Relaxed point defects in AlTe (R-3m)

Each is one defect in a periodic cell, named by the atoms that it adds and removes. Nearby atoms may have rearranged, and its site needn't be the most stable one. Unless it was free, the lattice is the bulk crystal's, which may come from another functional.

One interstitial Te atom (Al24Te25, charge +1, atomic moments summing to 1.6 μB), relaxed in r2SCAN+rVV10:
49
Lattice="-8.1899 2.3642 -8.6386 -2.0475 -8.2748 -8.6386 -10.2374 1.1821 8.6386" pbc="T T T"
Al -10.191 -5.889 -15.894
Te -6.177 -5.965 -11.26
Te -8.262 -2.365 -11.258
Te -10.298 -5.952 -11.222
Te -12.277 -2.423 -10.855
Al -8.231 -4.75 -10.029
Al -16.365 -4.665 -10.013
Al -12.296 -4.895 -9.817
Al -10.151 -1.216 -9.761
Al -8.337 -4.813 -7.482
Al -4.101 -4.827 -7.516
Al -16.369 -4.565 -7.463
Al -6.227 -1.15 -7.521
Al -12.299 -4.795 -7.267
Al -14.353 -1.183 -7.258
Al -10.186 -1.192 -7.241
Te -6.207 -3.589 -6.404
Te -8.239 -7.077 -6.079
Te -14.336 -3.565 -6.061
Te -10.239 -3.59 -6.067
Te -18.364 -3.506 -6.056
Te -12.271 0.013 -6.084
Te -4.059 -7.041 -6.027
Te -8.118 0 -6.028
Te -4.095 -2.366 -4.32
Te -8.114 -4.694 -2.677
Te -12.232 -4.749 -2.563
Te -14.349 -1.198 -2.553
Te -10.222 -1.197 -2.609
Te -16.375 2.405 -2.58
Te -12.281 2.38 -2.581
Te -6.19 -1.149 -2.237
Te -1.982 -1.141 -2.239
Al -14.349 -3.605 -1.397
Al -10.157 -3.561 -1.372
Al -16.435 0.009 -1.402
Al -12.263 -0.002 -1.385
Al -12.135 -7.014 -1.164
Al -8.347 0.056 -1.184
Al -6.23 -3.59 -1.141
Al -4.087 0.097 -1.129
Al -12.198 0.038 1.137
Al -10.08 -3.605 1.18
Al -8.268 0.011 1.368
Al -4.077 0.053 1.391
Te -12.236 -2.401 2.236
Te -14.339 1.237 2.214
Te -8.206 -2.354 2.605
Te -10.313 1.143 2.671

One interstitial Te atom (Al24Te25, charge -1, atomic moments summing to 0.4 μB), loosely relaxed in r2SCAN+rVV10:
49
Lattice="-8.1899 2.3642 -8.6386 -2.0475 -8.2748 -8.6386 -10.2374 1.1821 8.6386" pbc="T T T"
Al -10.215 -5.903 -15.925
Te -5.845 -5.925 -11.518
Te -8.074 -2.093 -11.494
Te -10.262 -5.914 -11.317
Te -12.162 -2.365 -11.082
Al -8.026 -4.635 -10.749
Al -16.306 -4.608 -9.894
Al -10.058 -1.251 -9.883
Al -12.104 -4.69 -9.781
Te -7.342 -4.256 -8.342
Al -16.31 -4.606 -7.376
Al -14.228 -1.105 -7.426
Al -4.149 -4.59 -7.261
Al -10.057 -1.311 -7.332
Al -6.032 -1.301 -7.263
Al -9.308 -5.37 -7.222
Al -12.146 -4.729 -7.211
Te -12.135 0.093 -6.317
Te -14.261 -3.443 -6.167
Te -4.064 -7.011 -6.081
Te -18.38 -3.52 -6.08
Te -8.093 -0.021 -6.088
Te -8.149 -7.272 -5.745
Te -10.354 -3.431 -5.71
Te -5.604 -3.239 -5.567
Te -8.09 -4.67 -2.612
Te -14.235 -1.121 -2.496
Te -6.076 -1.065 -2.467
Te -12.231 -4.68 -2.398
Te -10.122 -1.121 -2.424
Te -16.313 2.407 -2.398
Te -12.16 2.429 -2.383
Te -2.019 -1.163 -2.331
Al -10.104 -3.539 -1.261
Al -6.069 -3.486 -1.308
Al -4.064 0.212 -1.262
Al -14.351 -3.479 -1.199
Al -16.326 -0.029 -1.203
Al -12.198 0.036 -1.204
Al -8.083 0.132 -1.171
Al -10.106 -3.549 1.264
Al -12.204 0.029 1.32
Al -4.104 0.223 1.288
Al -8.133 0.105 1.401
Te -14.234 1.314 2.443
Te -12.133 -2.358 2.461
Te -8.08 -2.355 2.488
Te -10.22 1.185 2.694
Al -10.172 1.226 7.468

One interstitial Te atom (Al24Te25, charge -3, atomic moments summing to 0.3 μB), relaxed in r2SCAN+rVV10:
49
Lattice="-8.1899 2.3642 -8.6386 -2.0475 -8.2748 -8.6386 -10.2374 1.1821 8.6386" pbc="T T T"
Al -10.101 -5.708 -15.89
Te -8.199 -2.297 -11.092
Te -10.282 -5.862 -11.049
Te -12.353 -2.318 -10.978
Te -6.115 -5.789 -10.94
Al -12.331 -4.702 -9.762
Al -8.249 -4.642 -9.832
Al -10.246 -1.125 -9.834
Al -17.256 -4.031 -9.516
Al -17.297 -1.994 -7.531
Al -14.654 -1.239 -7.362
Al -12.28 -4.766 -7.255
Al -8.279 -4.69 -7.318
Al -10.259 -1.144 -7.316
Al -6.135 -1.106 -7.326
Al -16.546 -4.736 -7.201
Al -3.972 -4.612 -7.134
Te -8.283 -7.095 -6.17
Te -12.396 -0.032 -6.219
Te -4.126 -7.077 -6.057
Te -14.367 -3.579 -6.113
Te -6.241 -3.506 -6.141
Te -8.196 0.099 -6.144
Te -10.275 -3.496 -6.011
Te -18.443 -3.597 -5.653
Te -2.43 -3.349 -5.465
Te -10.35 -0.72 -2.869
Te -12.503 -4.726 -2.789
Te -8.202 -4.65 -2.778
Te -16.372 2.392 -2.612
Te -6.175 -1.098 -2.51
Te -14.316 -1.139 -2.383
Te -1.953 -1.055 -2.248
Al -10.362 -3.281 -2.147
Te -12.52 2.592 -2.014
Al -8.307 -0.025 -1.257
Al -11.946 -6.796 -1.167
Al -6.318 -3.473 -1.249
Al -16.375 0.125 -1.228
Al -4.116 0.063 -1.2
Al -14.17 -3.463 -1.058
Al -12.297 0.124 -1.128
Te -11.008 -2.834 0.267
Al -8.314 -0.182 1.326
Al -4.131 0.018 1.312
Al -12.271 -0.242 1.411
Te -10.263 1.129 2.597
Te -14.315 1.169 2.569
Te -8.127 -2.302 2.891

Al in place of one Te atom (Al25Te23, charge +1), relaxed in r2SCAN+rVV10:
48
Lattice="-8.1899 2.3642 -8.6386 -2.0475 -8.2748 -8.6386 -10.2374 1.1821 8.6386" pbc="T T T"
Al -10.246 -5.91 -16.045
Te -12.24 -2.469 -11.269
Te -6.08 -5.947 -11.241
Te -8.16 -2.409 -11.234
Al -10.182 -5.826 -10.14
Al -12.526 -4.811 -9.965
Al -10.219 -1.245 -9.975
Al -16.428 -4.759 -9.934
Al -7.933 -4.696 -9.836
Al -14.259 -1.177 -7.469
Al -16.373 -4.695 -7.382
Al -12.333 -4.676 -7.384
Al -10.212 -1.174 -7.427
Al -4.113 -4.707 -7.339
Al -7.995 -4.604 -7.301
Al -6.13 -1.2 -7.343
Te -10.217 -3.537 -6.19
Te -12.263 0.002 -6.164
Te -4.067 -7.087 -6.096
Te -8.123 -7.024 -6.108
Te -18.442 -3.535 -6.13
Te -14.355 -3.467 -6.104
Te -8.193 0.01 -6.13
Te -6.03 -3.468 -5.921
Te -12.319 -4.777 -2.575
Te -8.196 -4.764 -2.579
Te -2.094 -1.24 -2.58
Te -12.417 2.298 -2.637
Te -14.36 -1.22 -2.542
Te -10.286 -1.232 -2.533
Te -6.171 -1.15 -2.517
Te -16.42 2.313 -2.52
Al -6.095 -3.641 -1.378
Al -14.339 -3.576 -1.271
Al -10.272 -3.649 -1.332
Al -16.407 -0.056 -1.262
Al -12.339 -0.012 -1.291
Al -4.074 0.009 -1.285
Al -8.271 -0.241 -1.235
Al -10.287 -3.57 1.204
Al -12.288 0.026 1.253
Al -4.053 0.02 1.262
Al -8.169 0.247 1.309
Te -8.175 -2.262 2.226
Te -12.257 -2.343 2.491
Te -14.32 1.22 2.509
Te -10.27 1.243 2.542
Al -10.29 1.137 7.325

Al in place of one Te atom (Al25Te23, charge -3), relaxed in r2SCAN+rVV10:
48
Lattice="-8.1899 2.3642 -8.6386 -2.0475 -8.2748 -8.6386 -10.2374 1.1821 8.6386" pbc="T T T"
Al -10.241 -5.898 -15.911
Al -10.266 -5.917 -11.87
Te -6.193 -5.874 -11.071
Te -12.288 -2.374 -11.085
Te -8.208 -2.396 -11.051
Al -11.787 -4.974 -10.064
Al -8.735 -5.032 -10.064
Al -16.358 -4.73 -9.866
Al -10.248 -1.179 -9.899
Al -8.253 -4.762 -7.543
Al -12.235 -4.718 -7.542
Al -10.249 -1.183 -7.354
Al -16.381 -4.707 -7.331
Al -4.099 -4.7 -7.348
Al -14.338 -1.178 -7.344
Al -6.136 -1.171 -7.348
Te -6.202 -3.559 -6.162
Te -8.215 -7.084 -6.127
Te -4.121 -7.064 -6.064
Te -14.293 -3.56 -6.133
Te -10.236 -3.546 -6.117
Te -12.29 0.02 -6.08
Te -8.191 -0.01 -6.059
Te -18.416 -3.515 -6.045
Te -14.352 -1.173 -2.494
Te -10.21 -1.147 -2.46
Te -2.028 -1.15 -2.468
Te -16.391 2.387 -2.458
Te -12.279 -4.727 -2.443
Te -8.184 -4.71 -2.445
Te -6.163 -1.161 -2.445
Te -12.249 2.401 -2.409
Al -8.181 0.56 -1.43
Al -12.277 0.013 -1.274
Al -4.119 0.031 -1.269
Al -14.375 -3.55 -1.247
Al -10.235 -3.479 -1.237
Al -6.098 -3.51 -1.239
Al -16.421 -0.005 -1.245
Al -8.189 0.036 1.094
Al -10.229 -3.523 1.302
Al -12.281 0.011 1.27
Al -4.117 0.022 1.275
Te -8.183 -2.314 2.52
Te -10.225 1.206 2.475
Te -12.286 -2.343 2.571
Te -14.329 1.189 2.564
Al -10.242 1.19 7.452

Al in place of one Te atom (Al25Te23, charge -2, atomic moments summing to 0.3 μB), relaxed in r2SCAN+rVV10:
48
Lattice="-8.1899 2.3642 -8.6386 -2.0475 -8.2748 -8.6386 -10.2374 1.1821 8.6386" pbc="T T T"
Al -10.234 -5.899 -15.972
Al -10.257 -5.91 -11.204
Te -6.108 -5.89 -11.155
Te -12.327 -2.336 -11.154
Te -8.173 -2.307 -11.146
Al -12.166 -4.803 -10.037
Al -8.35 -4.801 -10.034
Al -16.373 -4.707 -9.874
Al -10.258 -1.2 -9.917
Al -12.314 -4.704 -7.481
Al -8.157 -4.708 -7.481
Al -4.092 -4.701 -7.352
Al -10.244 -1.185 -7.372
Al -16.357 -4.685 -7.331
Al -14.349 -1.181 -7.344
Al -6.13 -1.183 -7.346
Te -8.215 -7.069 -6.154
Te -10.235 -3.562 -6.164
Te -4.106 -7.079 -6.104
Te -18.429 -3.531 -6.068
Te -6.133 -3.534 -6.066
Te -12.289 0.011 -6.103
Te -8.191 0.003 -6.096
Te -14.317 -3.525 -6.049
Te -12.273 -4.727 -2.481
Te -8.186 -4.705 -2.48
Te -14.362 -1.177 -2.508
Te -10.273 -1.226 -2.53
Te -6.146 -1.209 -2.541
Te -2.068 -1.17 -2.472
Te -16.393 2.406 -2.47
Te -12.364 2.384 -2.54
Al -8.199 0.167 -1.403
Al -14.344 -3.547 -1.255
Al -12.286 0.025 -1.307
Al -4.151 0.028 -1.285
Al -10.239 -3.518 -1.237
Al -6.121 -3.508 -1.25
Al -16.406 0.021 -1.249
Al -12.271 0.019 1.242
Al -8.188 -0.026 1.155
Al -10.199 -3.532 1.305
Al -4.117 0.01 1.262
Te -12.268 -2.34 2.531
Te -14.315 1.204 2.528
Te -10.218 1.201 2.473
Te -8.173 -2.348 2.592
Al -10.262 1.194 7.405

Te in place of one Al atom (Al23Te25, charge +1), relaxed in r2SCAN+rVV10:
48
Lattice="-8.1899 2.3642 -8.6386 -2.0475 -8.2748 -8.6386 -10.2374 1.1821 8.6386" pbc="T T T"
Te -10.26 -5.926 -15.635
Te -10.219 -5.906 -11.25
Te -6.15 -5.911 -11.21
Te -8.198 -2.378 -11.205
Te -12.292 -2.348 -11.183
Al -12.272 -4.74 -9.977
Al -16.3 -4.712 -9.933
Al -8.193 -4.737 -9.928
Al -10.238 -1.27 -9.879
Al -6.03 -1.318 -7.467
Al -12.273 -4.784 -7.426
Al -16.243 -4.747 -7.404
Al -8.221 -4.747 -7.355
Al -4.174 -4.576 -7.425
Al -10.27 -1.334 -7.356
Al -14.303 -1.149 -7.35
Te -8.335 -7.077 -6.056
Te -10.293 -3.658 -6.064
Te -14.251 -3.538 -6.122
Te -18.113 -3.371 -6.072
Te -8.078 -0.475 -6.102
Te -12.22 0.041 -6.135
Te -4.493 -6.753 -6.044
Te -6.206 -3.551 -6.029
Te -14.299 -1.183 -2.712
Te -10.235 -1.177 -2.608
Te -12.275 2.357 -2.604
Te -8.173 -4.715 -2.531
Te -6.127 -1.178 -2.543
Te -16.4 2.376 -2.375
Te -12.277 -4.758 -2.335
Te -2.023 -1.168 -2.284
Al -16.326 -0.103 -1.36
Al -12.299 -0.013 -1.352
Al -14.398 -3.459 -1.325
Al -10.176 -3.479 -1.273
Al -6.132 -3.527 -1.26
Al -8.201 0.012 -1.33
Al -4.166 0.055 -1.227
Al -12.317 -0.024 1.207
Al -8.25 0.034 1.225
Al -10.192 -3.416 1.257
Al -4.245 0.069 1.303
Te -12.311 -2.353 2.513
Te -14.336 1.165 2.492
Te -10.31 1.154 2.492
Te -8.155 -2.295 2.552
Al -10.21 1.182 7.524

Te in place of one Al atom (Al23Te25, charge -1), loosely relaxed in r2SCAN+rVV10:
48
Lattice="-8.1899 2.3642 -8.6386 -2.0475 -8.2748 -8.6386 -10.2374 1.1821 8.6386" pbc="T T T"
Te -10.12 -5.166 -16.356
Te -10.239 -5.896 -11.319
Te -12.266 -2.381 -11.151
Te -6.129 -5.974 -11.116
Te -8.208 -2.331 -11.095
Al -12.24 -4.772 -9.941
Al -8.224 -4.757 -9.947
Al -16.45 -4.677 -9.763
Al -10.251 -1.205 -9.801
Al -12.166 -4.801 -7.416
Al -8.153 -4.762 -7.4
Al -4.071 -4.757 -7.425
Al -14.312 -1.2 -7.382
Al -16.4 -4.679 -7.198
Al -10.149 -1.194 -7.247
Al -6.259 -1.122 -7.231
Te -4.248 -7.122 -6.188
Te -14.176 -3.589 -6.211
Te -6.106 -3.579 -6.178
Te -8.159 -7.117 -6.123
Te -10.181 -3.635 -6.119
Te -12.294 -0.058 -6.062
Te -8.231 -0.162 -5.872
Te -17.816 -3.28 -5.543
Te -12.295 -4.574 -2.783
Te -2.134 -1.266 -2.583
Te -6.189 -1.226 -2.603
Te -8.198 -4.751 -2.505
Te -14.435 -1.12 -2.494
Te -10.281 -1.206 -2.428
Te -16.429 2.417 -2.444
Te -12.36 2.374 -2.413
Al -6.138 -3.554 -1.279
Al -14.302 -3.533 -1.326
Al -4.164 -0.087 -1.312
Al -8.184 0.061 -1.349
Al -10.278 -3.625 -1.228
Al -12.351 -0.025 -1.219
Al -16.447 0.05 -1.137
Al -4.183 -0.147 1.219
Al -8.153 0.041 1.189
Al -10.3 -3.821 1.339
Al -12.328 -0.065 1.313
Te -8.201 -2.312 2.34
Te -12.29 -2.456 2.531
Te -10.228 1.123 2.486
Te -14.336 1.16 2.57
Al -10.407 1.348 7.039

Te in place of one Al atom (Al23Te25, charge -3), relaxed in r2SCAN+rVV10:
48
Lattice="-8.1899 2.3642 -8.6386 -2.0475 -8.2748 -8.6386 -10.2374 1.1821 8.6386" pbc="T T T"
Te -10.248 -5.889 -11.353
Te -6.118 -5.971 -11.072
Te -8.223 -2.31 -11.103
Te -12.24 -2.318 -11.038
Al -8.249 -4.749 -9.964
Al -12.228 -4.77 -9.938
Al -16.587 -4.675 -9.793
Al -10.196 -1.117 -9.754
Al -3.845 -5.228 -7.382
Al -12.188 -4.814 -7.42
Al -8.179 -4.758 -7.44
Al -14.344 -1.174 -7.339
Al -6.295 -1.098 -7.315
Al -16.559 -4.695 -7.233
Al -10.123 -1.121 -7.197
Te -6.016 -3.606 -6.506
Te -14.255 -3.623 -6.301
Te -8.263 -7.116 -6.211
Te -10.199 -3.606 -6.158
Te -12.306 -0.049 -6.042
Te -8.17 -0.186 -5.804
Te -4.488 -6.964 -5.55
Te -17.861 -3.288 -5.514
Te -12.292 -4.5 -2.92
Te -16.326 2.363 -2.746
Te -2.104 -1.214 -2.576
Te -8.19 -4.715 -2.505
Te -10.275 -1.15 -2.513
Te -14.428 -1.189 -2.384
Te -6.077 -1.141 -2.383
Te -12.391 2.377 -2.313
Al -12.26 -6.894 -1.815
Al -10.313 -3.575 -1.287
Al -8.224 0.098 -1.336
Al -14.242 -3.636 -1.248
Al -6.151 -3.538 -1.209
Al -12.325 -0.045 -1.202
Al -16.459 0.143 -1.213
Al -3.988 0.004 -1.09
Te -12.08 -6.414 0.621
Al -10.459 -4.017 1.228
Al -8.24 0.029 1.182
Al -12.347 -0.143 1.315
Al -3.971 0.024 1.476
Te -8.284 -2.344 2.282
Te -12.285 -2.514 2.532
Te -14.368 1.13 2.51
Te -10.292 1.118 2.501

Te in place of one Al atom (Al23Te25, charge -2, atomic moments summing to 0.6 μB), relaxed in r2SCAN+rVV10:
48
Lattice="-8.1899 2.3642 -8.6386 -2.0475 -8.2748 -8.6386 -10.2374 1.1821 8.6386" pbc="T T T"
Te -10.234 -5.893 -11.323
Te -6.124 -5.981 -11.065
Te -12.264 -2.348 -11.116
Te -8.233 -2.309 -11.085
Al -12.235 -4.767 -9.95
Al -8.235 -4.743 -9.948
Al -16.547 -4.725 -9.822
Al -10.252 -1.149 -9.784
Te -19.826 -4.214 -8.008
Al -12.202 -4.773 -7.424
Al -8.201 -4.741 -7.415
Al -14.327 -1.177 -7.358
Al -4.065 -4.973 -7.302
Al -16.677 -4.669 -7.267
Al -6.29 -1.077 -7.302
Al -10.204 -1.135 -7.227
Te -14.288 -3.619 -6.328
Te -6.121 -3.546 -6.308
Te -8.235 -7.086 -6.168
Te -10.214 -3.585 -6.13
Te -12.335 -0.035 -6.017
Te -8.242 -0.088 -5.913
Te -4.307 -7.055 -5.783
Te -17.812 -3.228 -5.43
Te -12.315 -4.567 -2.843
Te -16.282 2.299 -2.78
Te -8.203 -4.735 -2.48
Te -6.117 -1.164 -2.468
Te -2.104 -1.214 -2.545
Te -14.414 -1.225 -2.371
Te -10.267 -1.203 -2.442
Te -12.353 2.365 -2.386
Al -10.321 -3.65 -1.25
Al -8.205 0.081 -1.335
Al -14.267 -3.659 -1.215
Al -6.138 -3.544 -1.244
Al -12.328 -0.026 -1.214
Al -16.445 0.111 -1.212
Al -4.062 -0.031 -1.132
Al -8.211 0.068 1.193
Al -10.412 -3.965 1.314
Al -12.352 -0.078 1.314
Al -4.019 0.003 1.428
Te -8.273 -2.323 2.246
Te -12.306 -2.47 2.516
Te -14.388 1.176 2.523
Te -10.281 1.152 2.49
Al -10.16 1.284 6.849
